Crystal record: MgSr2Sb2 (P-3m1)

This crystal was derived from BaSr2Sb2 (P-3m1; itself a constructed crystal) by replacing Ba by Mg.

How was it computed?
The geometry is from PBEsol (Quantum ESPRESSO, 40 Ry cutoff) under symmetry constraints. Values from the machine-learned potential PET-OMAD-S, the hybrid HSE06 (VASP) and the hybrid r2SCAN0 (VASP) follow a separate relaxation.

Computing times, on virtual CPUs of a shared Intel Xeon server
Method | k-points | One run
PBEsol (Quantum ESPRESSO) | 5×5×4 | 2.3 min on 1 CPU
MS2 (GPAW) | 5×5×4 | not given
HSE06 (VASP) | 3×3×3 | not given
r2SCAN0 (VASP) | 3×3×3 | not given
PET-OMAD-S | n/a | under 1 s on 1 CPU
One run is the wall time to compute the 5-atom cell from scratch, at fixed geometry with those k-points, plus any analysis of its bands, orbitals and charges, which differs between methods. Semilocal runs correct the energies, forces and stresses of HSE06 (VASP) and r2SCAN0 (VASP) for a coarse k-mesh, and a single run's time leaves them out.

A machine-learned potential finds that this structure, once disturbed, distorts and gains at least 223 meV per atom. r2SCAN0 is a global hybrid on r2SCAN.

Where are the atoms?
The crystal is trigonal (P-3m1). Its primitive cell in extended XYZ format, in Å:
5
Lattice="5.347 0 0 -2.6735 4.6307 0 0 0 6.7724" pbc="T T T"
Sr 0 3.087 1.998
Sr 2.674 1.544 4.774
Sb 0 3.087 5.408
Sb 2.674 1.544 1.364
Mg 0 0 0

What does the calculation predict?
Property | Method and value
Formation energy (eV/atom) | PBEsol gives −0.706, PET-OMAD-S gives −0.705, HSE06 gives −0.776
Volume per atom (Å³) | PBEsol gives 33.54, PET-OMAD-S gives 33.41, HSE06 gives 34.67, r2SCAN0 gives 34.50
Highest TO phonon at Γ (cm⁻¹) | PBEsol gives 155, PET-OMAD-S gives 154

It has no band gap in PBEsol.

What is known of its stability?
At 0 K, PBEsol finds it unstable against strain.